Relaxed crystal structures

Ba2SeO5 (I4mm), relaxed in HSE06:
{"group": "I4mm", "cell": {"a": 5.996, "c": 7.669}, "sites": [["Ba", "4b", 0, 0.5, 0], ["Se", "2a", 0, 0, 0.2341], ["O", "2a", 0, 0, 0.0174], ["O", "8c", 0.2022, 0.2022, 0.2831]]}

Ba2SeO5 (Pnma), relaxed in HSE06:
{"group": "Pnma", "cell": {"a": 7.543, "b": 5.848, "c": 11.377}, "sites": [["Ba", "4c", 0.1612, 0.25, 0.4273], ["Ba", "4c", 0.5018, 0.25, 0.7227], ["Se", "4c", 0.1873, 0.25, 0.0806], ["O", "4c", 0.0015, 0.25, -0.0004], ["O", "8d", 0.2934, 0.0053, 0.1218], ["O", "4c", 0.3141, 0.25, 0.9405], ["O", "4c", 0.057, 0.25, 0.2081]]}

BaBPO5 (P3221), relaxed in HSE06:
{"group": "P3_221", "cell": {"a": 7.148, "c": 6.991}, "sites": [["Ba", "3a", 0.3924, 0, "2/3"], ["B", "3a", 0.9068, 0, "2/3"], ["P", "3b", 0.3876, 0, "1/6"], ["O", "3b", 0.9601, 0, "1/6"], ["O", "6c", 0.1381, 0.3202, 0.9635], ["O", "6c", 0.1425, 0.5683, 0.7009]]}
